Relaxed structures from a DFT study of an O vacancy near the interface of SiO2 on 4H-SiC(11-20)

They can include metastable forms and reference structures, such as a clean host or a free molecule. Learned potentials proposed many of the starting structures, and made any amorphous part.

A periodic cell (C160H8O113Si212, charge +1, net moment 1 μB), relaxed in HSE06:
493
Lattice="10.6618 10.0772 0 -10.6618 10.0772 0 0.455 0.5969 26.1351" pbc="T T T"
C -2.552 12.194 0.54
C 8.116 12.191 0.544
C -4.246 9.519 0.614
Si -7.865 10.231 0.626
Si 2.798 10.218 0.644
C 2.836 12.136 0.599
C -7.834 12.153 0.596
Si 4.573 5.185 0.743
C -6.119 7.065 0.654
C 4.547 7.073 0.666
C -0.616 7.215 0.748
Si -4.322 7.618 0.67
Si 6.335 7.609 0.697
C 6.409 9.518 0.672
Si -2.543 10.285 0.729
Si 8.11 10.293 0.749
Si 4.572 15.249 0.722
C -0.622 17.3 0.745
Si 1.029 2.639 0.781
C 0.938 4.531 0.794
C -4.322 4.592 0.837
Si -0.737 5.348 0.808
C -9.594 9.52 0.763
C 1.078 9.505 0.762
Si 1.034 12.707 0.778
Si -4.326 12.801 0.785
Si 6.338 12.805 0.792
C 0.94 14.605 0.781
C -4.323 14.674 0.842
Si -0.736 15.422 0.803
Si 1.17 7.663 0.906
Si 1.171 17.751 0.897
Si 0.136 0.173 2.245
Si -1.633 2.731 2.163
C -3.394 7.106 2.227
C 7.272 7.104 2.24
Si -1.617 7.769 2.243
C -6.992 9.611 2.195
C 3.673 9.609 2.211
C -1.647 9.656 2.239
C 9.023 9.652 2.229
Si -5.214 10.221 2.165
Si 0.127 10.244 2.234
Si 5.439 10.226 2.202
Si -6.962 12.74 2.197
Si 3.699 12.738 2.197
Si -1.636 12.801 2.15
C 3.685 14.622 2.242
C 0.124 2.054 2.27
C 3.686 4.548 2.255
C -1.633 4.618 2.285
Si -3.41 5.224 2.326
Si 1.914 5.158 2.304
Si -6.943 7.707 2.251
Si 3.716 7.707 2.264
C -5.199 12.11 2.265
C 0.125 12.129 2.267
C 5.466 12.11 2.271
C -1.63 14.695 2.28
Si 1.913 15.234 2.294
Si -3.408 15.296 2.332
Si -1.617 17.841 2.253
C 1.984 7.027 2.384
C 1.979 17.107 2.372
C -4.307 9.614 3.727
C 6.36 9.612 3.74
C -7.866 12.132 3.745
C 2.796 12.132 3.746
C -2.526 12.162 3.725
C 8.135 12.162 3.728
Si 1.017 2.678 3.805
C -4.312 4.57 3.822
C 1.018 4.558 3.828
Si -0.748 5.212 3.821
Si 4.58 5.195 3.795
C -6.051 7.096 3.774
C -0.746 7.113 3.789
C 4.614 7.095 3.782
Si -4.283 7.73 3.771
Si 1.035 7.717 3.834
Si 6.379 7.727 3.783
C -9.632 9.606 3.774
C 1.027 9.606 3.771
Si -7.858 10.241 3.754
Si 2.797 10.24 3.762
Si -2.535 10.269 3.766
Si 8.128 10.271 3.77
Si -4.309 12.754 3.791
Si 1.015 12.753 3.801
Si 6.353 12.759 3.796
C -4.311 14.645 3.825
C 1.02 14.636 3.822
Si -0.746 15.286 3.817
Si 4.578 15.274 3.786
C -0.743 17.188 3.789
Si 1.039 17.794 3.831
Si 0.136 0.166 5.317
C 0.129 2.056 5.33
Si -1.642 2.692 5.302
C -1.643 4.578 5.337
C 3.689 4.57 5.324
Si -3.418 5.207 5.344
Si 1.916 5.201 5.348
C -3.408 7.103 5.311
C 7.257 7.101 5.317
Si -6.96 7.721 5.311
Si -1.638 7.732 5.322
Si 3.7 7.721 5.316
C -6.972 9.61 5.293
C -1.649 9.623 5.303
C 3.69 9.61 5.297
C 9.016 9.622 5.3
Si -5.197 10.242 5.288
Si 0.132 10.243 5.314
Si 5.464 10.243 5.298
C -5.198 12.134 5.319
C 0.129 12.133 5.328
C 5.464 12.134 5.321
Si -6.975 12.757 5.298
Si -1.644 12.767 5.297
Si 3.686 12.758 5.298
C 3.689 14.648 5.318
C -1.641 14.655 5.335
Si -3.416 15.281 5.346
Si 1.916 15.277 5.344
C 1.925 17.173 5.349
Si -1.635 17.808 5.324
C 1.924 7.096 5.353
C -6.074 7.098 6.841
C 4.588 7.098 6.844
Si -4.301 7.726 6.845
Si 6.361 7.725 6.849
C -4.31 9.614 6.831
C 6.353 9.614 6.835
Si -7.862 10.243 6.838
Si -2.535 10.249 6.843
Si 2.798 10.243 6.84
Si 8.128 10.249 6.843
C -7.866 12.137 6.834
C -2.535 12.142 6.837
C 2.796 12.137 6.834
C 8.126 12.142 6.838
Si 1.019 2.685 6.867
C -4.307 4.574 6.869
C 1.024 4.573 6.875
Si -0.75 5.209 6.867
Si 4.581 5.203 6.86
C -0.746 7.105 6.854
Si 1.03 7.726 6.873
C -9.639 9.614 6.852
C 1.021 9.614 6.851
Si -4.312 12.761 6.858
Si 1.019 12.761 6.865
Si 6.35 12.763 6.86
C 1.025 14.65 6.872
C -4.307 14.65 6.87
Si -0.748 15.285 6.865
Si 4.581 15.281 6.856
C -0.744 17.181 6.854
Si 1.032 17.802 6.872
C 0.127 2.064 8.405
Si -1.648 2.689 8.386
C -1.64 4.577 8.393
C 3.691 4.572 8.391
Si -3.414 5.208 8.399
Si 1.917 5.206 8.407
C -3.41 7.103 8.379
C 1.922 7.102 8.399
C 7.254 7.102 8.379
Si -6.965 7.723 8.375
Si -1.636 7.729 8.388
Si 3.696 7.723 8.377
C -6.976 9.612 8.374
C -1.648 9.618 8.378
C 3.685 9.612 8.375
C 9.016 9.617 8.377
Si -5.201 10.245 8.376
Si 0.128 10.249 8.39
Si 5.46 10.245 8.378
C -5.203 12.139 8.392
C 0.126 12.142 8.403
C 5.459 12.139 8.392
Si -6.98 12.761 8.376
Si -1.648 12.766 8.385
Si 3.682 12.762 8.375
C -1.639 14.654 8.391
C 3.691 14.65 8.389
Si -3.414 15.284 8.399
Si 1.918 15.283 8.405
C 1.923 17.179 8.398
Si -1.635 17.806 8.387
Si 0.13 20.325 8.391
Si 1.014 2.689 9.949
C -4.301 4.576 9.933
C 1.029 4.576 9.942
Si -0.744 5.209 9.922
Si 4.585 5.203 9.926
C -6.068 7.097 9.896
C -0.738 7.104 9.917
C 4.594 7.097 9.896
Si -4.295 7.728 9.912
Si 1.032 7.73 9.93
Si 6.367 7.727 9.911
C -9.648 9.621 9.928
C -4.316 9.617 9.913
C 1.013 9.622 9.927
C 6.347 9.617 9.913
Si -7.871 10.242 9.914
Si -2.54 10.248 9.914
Si 2.79 10.243 9.914
Si 8.123 10.248 9.914
C -7.875 12.134 9.9
C -2.543 12.142 9.92
C 2.786 12.135 9.899
C 8.119 12.142 9.921
Si -4.318 12.764 9.936
Si 1.013 12.767 9.948
Si 6.344 12.765 9.935
C -4.302 14.652 9.932
C 1.03 14.654 9.941
Si -0.744 15.286 9.921
Si 4.586 15.281 9.925
C -0.736 17.181 9.916
Si 1.034 17.807 9.93
C -3.381 7.105 11.438
C 7.283 7.105 11.435
Si -6.956 7.713 11.424
Si 3.704 7.714 11.422
C -6.984 9.604 11.449
C -1.656 9.623 11.447
C 3.677 9.604 11.448
C 9.008 9.623 11.446
Si -5.22 10.253 11.449
Si 5.441 10.253 11.447
Si -6.994 12.758 11.431
Si 3.667 12.758 11.43
C -1.628 14.657 11.45
C 0.11 2.081 11.507
Si -1.66 2.692 11.458
C -1.628 4.58 11.452
C 3.696 4.563 11.459
Si -3.405 5.209 11.463
Si 1.93 5.211 11.475
C 1.93 7.105 11.455
Si -1.611 7.736 11.454
Si 0.118 10.26 11.467
C -5.218 12.144 11.476
C 5.443 12.144 11.474
C 0.109 12.159 11.506
Si -1.66 12.769 11.457
C 3.697 14.64 11.458
Si -3.404 15.285 11.461
Si 1.931 15.288 11.474
C 1.932 17.182 11.455
Si -1.61 17.814 11.453
Si 0.12 20.337 11.469
C -6.01 7.037 12.893
C 4.651 7.037 12.889
Si -4.278 7.742 12.948
Si 6.383 7.742 12.941
C -7.928 12.114 12.908
C 2.732 12.114 12.905
C -4.284 4.572 13.015
C 1.081 4.623 13.045
Si -0.712 5.233 12.964
Si 4.598 5.16 13.001
C -0.708 7.115 12.995
Si 1.072 7.747 13.003
C -4.359 9.633 12.98
C 0.997 9.623 12.999
C 6.304 9.632 12.976
Si -7.896 10.235 12.982
Si -2.58 10.229 12.977
Si 2.763 10.235 12.98
Si 8.083 10.229 12.976
C -2.58 12.127 12.987
C 8.083 12.126 12.988
Si -4.334 12.766 13.031
Si 6.329 12.766 13.029
C -4.284 14.649 13.013
C 1.081 14.701 13.044
Si 4.598 15.237 13.001
Si -0.711 15.311 12.961
C -0.705 17.193 12.993
Si 1.075 17.823 13.004
C 0.999 19.699 13.001
Si 1.017 2.726 13.055
Si 1.015 12.804 13.056
Si -1.685 2.734 14.433
Si -6.801 7.687 14.388
Si 3.856 7.688 14.382
Si -7.094 12.677 14.429
Si 3.567 12.674 14.425
Si -1.686 12.813 14.432
C -1.627 4.614 14.472
Si -3.379 5.305 14.492
C -3.402 7.165 14.496
C 2.075 7.213 14.521
C 7.261 7.165 14.487
Si -1.642 7.706 14.517
C -6.948 9.529 14.478
C 3.712 9.529 14.474
C -1.677 9.562 14.456
C 8.987 9.561 14.455
Si 0.031 10.225 14.497
Si 10.695 10.221 14.499
C -1.627 14.693 14.467
Si -3.377 15.383 14.486
C 2.078 17.289 14.524
Si -1.641 17.783 14.513
C 0.061 2.042 14.582
C 3.724 4.503 14.587
Si 1.992 5.333 14.59
Si -5.218 10.228 14.568
Si 5.441 10.227 14.56
C -5.306 12.126 14.56
C 0.058 12.122 14.584
C 5.355 12.122 14.553
C 3.724 14.577 14.586
Si 1.993 15.408 14.59
H -2.17 9.939 15.359
H 8.492 9.938 15.357
H -7.785 12.165 15.628
H 2.878 12.161 15.626
O -5.904 7.275 15.727
O 4.755 7.274 15.718
O 0.961 5.07 15.817
O -0.964 6.929 15.841
O -7.608 9.487 15.784
O -4.463 9.475 15.821
O 0.559 9.476 15.847
O 3.057 9.486 15.781
O 6.197 9.474 15.813
O 5.482 12.768 15.848
O -4.23 15.096 15.849
O 0.96 15.147 15.816
O -0.966 17.007 15.839
O -4.234 5.014 15.854
Si -0.645 5.323 15.902
Si 6.287 7.83 15.943
Si 1.781 8.421 15.941
O -5.185 12.776 15.855
Si -0.646 15.401 15.898
Si 1.784 18.494 15.945
O 0.557 19.545 15.851
O 0.344 2.443 15.966
Si -4.37 7.831 15.963
O -2.206 12.427 15.956
O 8.465 12.42 15.96
O 0.334 12.522 15.97
Si -5.67 14.363 15.983
Si 4.992 14.352 15.981
Si -0.961 2.82 16.922
Si -0.973 12.901 16.925
O -1.052 4.433 17.207
O -1.059 14.517 17.204
O 1.651 7.636 17.336
O 1.665 17.707 17.343
O 4.384 4.607 17.434
O -3.736 7.511 17.427
O 6.919 7.513 17.41
O 4.37 14.644 17.431
O -0.942 2.084 18.328
O -0.969 12.176 18.334
Si 1.69 7.805 18.933
Si -3.516 8.139 18.914
Si 7.119 8.169 18.877
Si 1.718 17.885 18.939
O -2.078 8.895 18.983
O 8.567 8.916 18.951
Si 4.546 14.348 18.996
Si -6.109 14.372 18.998
O 5.807 9.087 19.121
O -7.375 8.045 19.242
O 3.274 8.003 19.235
O -4.828 9.064 19.154
O 0.604 8.939 19.341
O -6.562 12.869 19.289
O 4.088 12.858 19.336
O 0.602 19.011 19.325
O -4.565 14.51 19.436
O 6.092 14.46 19.424
O -6.991 10.435 19.648
O 3.622 10.412 19.564
O 1.337 6.482 19.806
Si 4.355 9.029 19.829
O 1.363 16.585 19.846
Si -1.337 2.153 19.884
O 3.658 5.281 19.883
Si -6.272 9.037 19.868
Si -1.341 12.235 19.897
O 3.668 15.366 19.859
Si -0.85 19.335 19.935
Si -0.847 9.24 19.998
O -3.472 7.092 20.138
O 7.16 7.149 20.124
O -2.875 12.642 20.138
O 7.777 12.583 20.102
O 1.758 2.083 20.252
Si 3.337 11.801 20.258
Si -7.324 11.854 20.253
O 1.769 12.132 20.294
O -1.004 10.774 20.447
O 9.658 10.766 20.448
O -0.488 3.213 20.741
O -0.472 13.304 20.731
Si 6.885 13.796 20.663
Si -3.77 13.855 20.684
Si 2.401 5.735 20.778
Si 2.435 15.805 20.79
Si 0.998 3.021 21.322
Si 1 13.093 21.33
O -2.923 4.886 21.356
O -0.932 8.45 21.395
O -6.07 8.669 21.426
O 4.567 8.697 21.4
O -2.93 15.055 21.376
O -0.958 18.536 21.357
O 1.685 4.468 21.456
O 1.711 14.533 21.451
Si -3.487 6.376 21.584
Si -3.584 16.51 21.555
O 3.835 11.725 21.797
O -6.896 11.905 21.805
O 5.883 13.258 21.795
O -4.792 13.36 21.806
O 2.954 6.679 21.98
O 3.02 16.712 22
O 5.572 6.393 22.12
O -5.007 6.377 22.158
Si -6.254 7.382 22.383
Si 4.338 7.418 22.366
O -2.554 7.034 22.723
Si 5.08 12.201 22.679
Si -5.622 12.313 22.687
O -2.741 17.304 22.725
O 1.028 2.321 22.793
Si -1.665 8.376 22.822
O 1.023 12.39 22.796
Si -1.636 18.439 22.779
O 6.067 10.928 23
O -4.732 11.026 23.006
O -2.655 9.599 23.154
O -6.271 7.884 23.913
O 4.369 7.911 23.9
Si -3.448 10.757 23.947
O -0.527 8.283 23.976
O -2.558 12.116 23.961
O 8.167 12.105 23.971
O -0.572 18.425 23.964
O -0.586 3.799 24.061
Si 7.24 10.811 24.091
O 4.574 12.859 24.057
O -6.107 12.985 24.06
O -0.591 13.859 24.084
Si 0.891 3.153 24.171
Si 0.884 13.204 24.182
O 2.253 4.03 24.358
O 2.276 14.052 24.35
O -3.053 4.545 24.467
O -3.045 14.651 24.459
Si -1.955 3.345 24.805
Si -1.993 13.39 24.778
Si 3.658 3.666 25.145
Si 3.683 13.682 25.13
Si -6.708 8.349 25.383
Si 3.947 8.341 25.391
Si -0.358 8.975 25.419
O -4.172 10.482 25.4
Si -2.892 5.786 25.535
O -3.208 7.401 25.484
O 7.455 7.417 25.495
O -6.797 9.985 25.488
O 3.872 9.977 25.502
O -1.509 10.109 25.545
O 9.044 10.094 25.492
O 6.452 10.489 25.465
O 4.363 15.113 25.531
Si -2.89 15.866 25.547
Si -0.402 19.07 25.452
O 0.773 2.469 25.639
O 4.332 5.092 25.555
O 0.969 9.946 25.554
O 0.779 12.521 25.647
O 0.883 20.077 25.582
O -1.285 5.615 25.714
O 2.466 7.733 25.722
H -4.637 12.975 25.747
O -1.278 15.738 25.698
O 2.451 17.842 25.698
H 6.034 12.962 25.755
H 1.923 15.595 26.044
H 1.917 5.527 26.059

A periodic cell (C160H8O113Si212), relaxed in HSE06:
493
Lattice="10.6618 10.0772 0 -10.6618 10.0772 0 0.455 0.5969 26.1351" pbc="T T T"
C -2.55 12.186 0.545
C 8.11 12.179 0.549
C -4.244 9.508 0.613
C 6.417 9.504 0.62
Si -7.863 10.22 0.629
Si 2.803 10.214 0.641
C -7.832 12.144 0.598
C 2.838 12.129 0.602
Si 4.576 5.181 0.741
C -6.113 7.054 0.66
C 4.552 7.068 0.665
C -0.61 7.211 0.748
Si -4.318 7.601 0.661
Si 6.343 7.612 0.694
Si -2.542 10.279 0.729
Si 4.578 15.236 0.719
Si 1.027 2.625 0.772
C 0.938 4.521 0.79
C -4.319 4.576 0.833
Si -0.737 5.342 0.798
C -9.587 9.503 0.752
C 1.081 9.502 0.761
Si 8.106 10.288 0.758
Si 1.039 12.702 0.782
Si -4.324 12.796 0.785
Si 6.338 12.786 0.784
C 0.944 14.597 0.787
C -4.321 14.666 0.841
Si -0.732 15.419 0.806
C -0.615 17.29 0.751
Si 1.176 7.659 0.902
Si 1.172 17.738 0.898
Si -1.636 2.721 2.15
Si 0.128 0.162 2.231
C -3.39 7.098 2.224
C 7.274 7.096 2.244
Si -1.614 7.762 2.24
C -6.987 9.604 2.199
C -1.645 9.649 2.24
C 3.675 9.602 2.209
C 9.017 9.647 2.249
Si -5.211 10.213 2.164
Si 0.129 10.239 2.232
Si 5.447 10.215 2.165
Si -6.96 12.734 2.194
Si 3.703 12.73 2.195
Si -1.634 12.796 2.15
C 3.688 14.615 2.243
Si -1.614 17.838 2.249
C 0.123 2.045 2.265
C 3.688 4.542 2.254
C -1.63 4.611 2.28
Si -3.408 5.214 2.318
Si 1.914 5.151 2.298
Si -6.941 7.698 2.251
Si 3.72 7.701 2.258
C -5.197 12.102 2.266
C 0.127 12.123 2.271
C 5.466 12.101 2.271
C -1.628 14.688 2.285
Si 1.917 15.228 2.295
Si -3.406 15.292 2.329
C 1.986 7.021 2.383
C 1.985 17.099 2.378
C -4.304 9.608 3.728
C 6.358 9.608 3.729
C -7.866 12.127 3.745
C 2.796 12.127 3.747
C -2.525 12.157 3.728
C 8.136 12.157 3.728
Si 1.016 2.671 3.798
C -4.31 4.564 3.82
C 1.019 4.553 3.825
Si -0.748 5.206 3.813
Si 4.581 5.191 3.792
C -6.047 7.09 3.777
C -0.744 7.107 3.788
C 4.615 7.09 3.782
Si -4.28 7.723 3.766
Si 1.038 7.712 3.83
Si 6.381 7.724 3.778
C -9.632 9.601 3.768
C 1.029 9.601 3.77
Si -7.859 10.235 3.751
Si 2.801 10.235 3.756
Si -2.534 10.264 3.765
Si 8.128 10.265 3.772
Si -4.308 12.749 3.789
Si 1.016 12.749 3.801
Si 6.354 12.751 3.79
C -4.31 14.639 3.825
C 1.022 14.63 3.825
Si -0.745 15.283 3.817
Si 4.581 15.267 3.783
C -0.741 17.184 3.792
Si 1.04 17.789 3.829
Si 0.135 0.162 5.311
C 0.13 2.052 5.327
Si -1.643 2.688 5.295
C -1.641 4.575 5.335
C 3.689 4.567 5.323
Si -3.417 5.203 5.339
Si 1.916 5.197 5.343
C -3.406 7.099 5.311
C 7.258 7.098 5.318
Si -6.959 7.717 5.309
Si -1.636 7.728 5.318
Si 3.701 7.717 5.312
C -6.971 9.606 5.294
C -1.647 9.62 5.303
C 3.69 9.606 5.297
C 9.016 9.619 5.306
Si -5.197 10.237 5.286
Si 0.134 10.24 5.311
Si 5.464 10.239 5.286
C -5.197 12.13 5.319
C 0.129 12.13 5.33
C 5.465 12.131 5.319
Si -6.975 12.753 5.295
Si -1.643 12.764 5.297
Si 3.687 12.754 5.295
C 3.691 14.645 5.319
C -1.64 14.652 5.338
Si -3.416 15.279 5.344
Si 1.918 15.274 5.343
Si -1.635 17.805 5.322
C 1.925 7.092 5.353
C 1.926 17.17 5.352
C -6.074 7.097 6.843
C 4.588 7.096 6.844
Si -4.301 7.724 6.843
Si 6.362 7.724 6.846
C -4.31 9.612 6.831
C 6.353 9.613 6.831
Si -7.862 10.241 6.837
Si -2.534 10.247 6.841
Si 2.799 10.241 6.837
Si 8.128 10.247 6.842
C -7.866 12.135 6.834
C -2.535 12.14 6.839
C 2.796 12.136 6.834
C 8.127 12.14 6.837
Si 1.019 2.682 6.862
C -4.307 4.572 6.868
C 1.024 4.571 6.873
Si -0.749 5.207 6.862
Si 4.581 5.202 6.857
C -0.745 7.103 6.854
Si 1.031 7.724 6.87
C -9.639 9.612 6.85
C 1.021 9.613 6.851
Si -4.312 12.76 6.856
Si 1.019 12.76 6.864
Si 6.35 12.761 6.855
C -4.307 14.649 6.871
C 1.025 14.648 6.874
Si -0.748 15.284 6.865
Si 4.581 15.28 6.855
C -0.743 17.18 6.856
Si 1.032 17.801 6.871
C 0.126 2.064 8.403
Si -1.648 2.689 8.382
C -1.64 4.577 8.39
C 3.691 4.572 8.391
Si -3.415 5.208 8.395
Si 1.917 5.206 8.404
C -3.41 7.103 8.379
C 1.921 7.102 8.399
C 7.253 7.102 8.38
Si -6.965 7.723 8.375
Si -1.636 7.729 8.385
Si 3.696 7.723 8.375
C -6.977 9.612 8.376
C -1.648 9.618 8.378
C 3.685 9.612 8.375
C 9.015 9.617 8.379
Si -5.202 10.245 8.374
Si 0.128 10.249 8.388
Si 5.46 10.245 8.373
C -5.203 12.139 8.393
C 0.126 12.142 8.405
C 5.458 12.139 8.391
Si -6.98 12.761 8.374
Si -1.649 12.766 8.384
Si 3.681 12.761 8.373
C -1.639 14.655 8.393
C 3.691 14.65 8.39
Si -3.414 15.285 8.397
Si 1.917 15.283 8.405
C 1.922 17.179 8.401
Si -1.635 17.806 8.387
Si 0.129 20.325 8.388
Si 1.013 2.691 9.946
C -4.302 4.578 9.932
C 1.029 4.579 9.941
Si -0.745 5.211 9.918
Si 4.585 5.205 9.925
C -6.07 7.099 9.9
C -0.739 7.106 9.916
C 4.593 7.099 9.897
Si -4.296 7.729 9.912
Si 1.032 7.732 9.928
Si 6.367 7.729 9.911
C -9.649 9.623 9.928
C -4.317 9.619 9.914
C 1.012 9.624 9.927
C 6.346 9.619 9.912
Si -7.871 10.244 9.915
Si -2.541 10.25 9.913
Si 2.79 10.244 9.912
Si 8.122 10.249 9.912
C -7.875 12.136 9.901
C -2.544 12.144 9.921
C 2.786 12.137 9.9
C 8.118 12.144 9.918
Si -4.319 12.766 9.935
Si 1.012 12.768 9.948
Si 6.343 12.766 9.933
C -4.302 14.654 9.933
C 1.03 14.656 9.943
Si -0.744 15.288 9.921
Si 4.585 15.283 9.925
C -0.737 17.183 9.918
Si 1.033 17.808 9.932
C -1.629 4.584 11.448
C -3.383 7.11 11.439
C 7.282 7.108 11.437
Si -6.958 7.717 11.427
Si 3.704 7.717 11.424
C -1.658 9.627 11.447
C 3.677 9.607 11.448
C 9.006 9.627 11.446
Si -5.223 10.256 11.449
Si 5.44 10.256 11.445
Si -6.995 12.761 11.431
Si 3.666 12.762 11.429
C 0.109 2.085 11.504
Si -1.661 2.696 11.453
C 3.696 4.566 11.46
Si -3.406 5.212 11.46
Si 1.93 5.215 11.473
C 1.93 7.109 11.455
Si -1.613 7.741 11.452
C -6.986 9.607 11.453
Si 0.117 10.263 11.466
Si 10.781 10.262 11.467
C -5.22 12.148 11.477
C 5.441 12.148 11.473
C 0.108 12.163 11.508
Si -1.662 12.773 11.458
C 3.695 14.644 11.459
C -1.628 14.66 11.451
Si -3.405 15.289 11.461
Si 1.93 15.292 11.476
C 1.93 17.186 11.462
Si -1.611 17.817 11.453
C -6.017 7.043 12.899
C 4.65 7.042 12.893
Si -4.283 7.747 12.949
Si 6.383 7.747 12.944
C -7.929 12.119 12.909
C 2.73 12.119 12.906
C -4.286 4.577 13.013
C 1.08 4.63 13.043
Si -0.712 5.24 12.958
Si 4.597 5.165 13.003
C -0.708 7.122 12.992
Si 1.073 7.752 13.003
C -4.363 9.637 12.982
C 0.996 9.628 12.998
C 6.302 9.636 12.975
Si -7.9 10.239 12.988
Si -2.584 10.235 12.977
Si 2.762 10.239 12.98
Si 8.081 10.234 12.975
C -2.581 12.132 12.989
C 8.08 12.132 12.981
Si -4.335 12.771 13.033
Si 6.326 12.771 13.026
C -4.285 14.654 13.013
C 1.081 14.707 13.047
Si 4.595 15.242 13.004
Si -0.712 15.316 12.963
C -0.707 17.198 12.995
Si 1.073 17.829 13.012
C 0.997 19.705 13.001
Si 1.015 2.732 13.051
Si 1.013 12.809 13.057
Si -1.688 2.745 14.422
Si -6.809 7.693 14.398
Si 3.859 7.694 14.388
Si -7.096 12.684 14.431
Si 3.567 12.68 14.427
Si -1.688 12.819 14.435
C -1.628 4.625 14.463
Si -3.38 5.312 14.488
C -3.404 7.171 14.495
C 2.076 7.22 14.523
C 7.261 7.173 14.49
Si -1.645 7.714 14.511
C -6.954 9.534 14.489
C 3.711 9.535 14.475
C -1.679 9.569 14.453
C 8.985 9.568 14.454
Si 0.029 10.232 14.495
Si 10.692 10.232 14.497
C -1.628 14.699 14.468
Si -3.378 15.39 14.487
C 2.07 17.297 14.543
Si -1.642 17.79 14.513
C 0.056 2.053 14.574
C 3.723 4.509 14.59
Si 1.992 5.34 14.589
Si -5.223 10.233 14.571
Si 5.44 10.233 14.559
C -5.309 12.131 14.562
C 0.056 12.129 14.585
C 5.354 12.128 14.551
C 3.723 14.582 14.589
Si 1.991 15.414 14.596
H -2.171 9.944 15.358
H 8.492 9.945 15.358
H -7.789 12.169 15.628
H 2.878 12.165 15.626
O -5.906 7.278 15.73
O 4.761 7.285 15.723
O -4.233 5.017 15.85
O 0.958 5.081 15.814
O -0.965 6.942 15.834
O -7.606 9.486 15.8
O -4.465 9.479 15.821
O 0.558 9.486 15.843
O 3.055 9.491 15.782
O 6.199 9.486 15.811
O 5.48 12.772 15.847
O -4.229 15.098 15.848
O 0.957 15.149 15.82
O -0.963 17.015 15.836
O 0.558 19.568 15.85
Si -0.647 5.337 15.893
Si 1.777 8.428 15.944
O 8.455 12.436 15.945
O -5.189 12.78 15.858
Si -0.648 15.408 15.899
O 0.333 2.463 15.955
Si -4.372 7.835 15.965
Si 6.295 7.843 15.956
O -2.206 12.432 15.959
O 0.332 12.527 15.972
Si -5.669 14.368 15.991
Si 4.993 14.356 15.986
Si 1.773 18.506 15.973
Si -0.975 2.841 16.91
Si -0.975 12.909 16.93
O -1.067 4.456 17.194
O -1.064 14.526 17.202
O 1.632 7.648 17.337
O 4.393 4.62 17.44
O -3.74 7.512 17.426
O 6.945 7.536 17.414
O 4.377 14.65 17.436
O 1.609 17.754 17.386
O -0.958 2.118 18.312
O -0.965 12.195 18.343
Si 1.648 7.829 18.937
Si -3.55 8.139 18.92
Si 7.112 8.192 18.897
O -2.13 8.926 18.995
O 8.52 8.999 18.995
Si -6.109 14.404 19.014
Si 4.551 14.361 19.006
Si 1.642 17.867 18.996
O -4.887 9.03 19.144
O 5.768 9.073 19.092
O 3.224 8.037 19.251
O -7.457 8.072 19.297
O 0.553 8.964 19.321
O -6.519 12.886 19.295
O 4.014 12.905 19.356
O 6.103 14.418 19.415
O 3.648 10.444 19.539
O -4.576 14.58 19.469
O 0.5 18.912 19.471
O -6.995 10.46 19.658
O 1.293 6.505 19.806
Si 4.336 9.043 19.827
O 1.359 16.505 19.837
Si -1.316 2.195 19.876
O 3.607 5.295 19.863
Si -6.32 9.042 19.886
Si -1.344 12.276 19.908
O 3.727 15.428 19.864
Si -0.889 9.27 19.999
O -3.484 7.088 20.136
O 7.146 7.168 20.132
O 7.793 12.578 20.12
O -2.863 12.733 20.135
Si -0.938 19.364 20.061
O 1.78 2.151 20.236
Si 3.334 11.801 20.28
Si -7.31 11.887 20.255
O 1.749 12.058 20.323
O 9.759 10.842 20.434
O -1.054 10.802 20.453
O -0.473 3.287 20.701
O -0.445 13.321 20.741
Si 6.883 13.777 20.679
Si -3.762 13.933 20.714
Si 2.371 5.769 20.777
Si 2.461 15.785 20.791
Si 0.996 3.061 21.313
Si 1.02 13.065 21.342
O -2.933 4.884 21.356
O -0.95 8.473 21.393
O -6.091 8.675 21.441
O 4.547 8.719 21.397
O 1.798 14.472 21.436
O -2.934 15.124 21.423
O 1.674 4.509 21.483
O -1.241 18.729 21.502
Si -3.496 6.371 21.584
Si -3.6 16.585 21.601
O 3.846 11.722 21.807
O -6.887 11.933 21.807
O 5.878 13.252 21.805
O -4.774 13.383 21.822
O 2.915 6.726 21.967
O 3.01 16.705 22.008
O 5.513 6.379 22.065
O -5.013 6.383 22.159
Si -6.266 7.38 22.389
Si 4.319 7.431 22.352
O -2.553 7.03 22.716
Si 5.114 12.158 22.697
Si -5.611 12.334 22.689
O 1.018 2.336 22.771
Si -1.674 8.376 22.824
O 1.021 12.375 22.813
O -2.9 17.423 22.791
Si 8.703 8.665 22.96
O 6.086 10.897 22.969
O -4.729 11.038 23.005
O -2.668 9.592 23.163
O -6.271 7.875 23.921
O 4.363 7.906 23.893
Si 7.372 10.585 23.941
Si -3.451 10.759 23.95
O -0.529 8.283 23.972
O 8.182 12.019 23.952
O -2.551 12.109 23.967
O -0.702 18.438 23.979
O -0.605 3.767 24.082
O 4.576 12.84 24.06
O -6.102 12.99 24.067
O -0.587 13.852 24.089
Si 0.876 3.135 24.17
Si 0.886 13.198 24.192
O 2.241 4.015 24.363
O 2.278 14.043 24.359
O -3.052 4.502 24.47
O -3.045 14.641 24.464
Si -1.989 3.252 24.77
Si -1.989 13.388 24.782
Si 3.65 3.661 25.146
Si 3.693 13.666 25.125
Si -6.706 8.333 25.392
Si 3.959 8.341 25.385
Si -0.355 8.969 25.417
O 6.528 10.417 25.382
O -4.171 10.482 25.403
Si -0.383 19.053 25.429
Si -2.885 5.754 25.524
O -3.216 7.375 25.477
O 7.464 7.405 25.512
O -6.789 9.97 25.498
O 3.881 9.976 25.504
O -1.506 10.102 25.548
O 4.366 15.101 25.532
Si -2.883 15.862 25.544
O 0.953 20.013 25.546
O 0.784 2.437 25.635
O 4.323 5.088 25.56
O 0.972 9.941 25.552
O 9.141 10.127 25.568
O -1.278 5.633 25.7
O 2.475 7.734 25.721
O 0.778 12.514 25.657
O -1.276 15.711 25.711
O 2.468 17.808 25.717
H 6.031 12.923 25.757
H -4.636 12.965 25.75
H 1.926 15.585 26.05
H 1.917 5.518 26.055
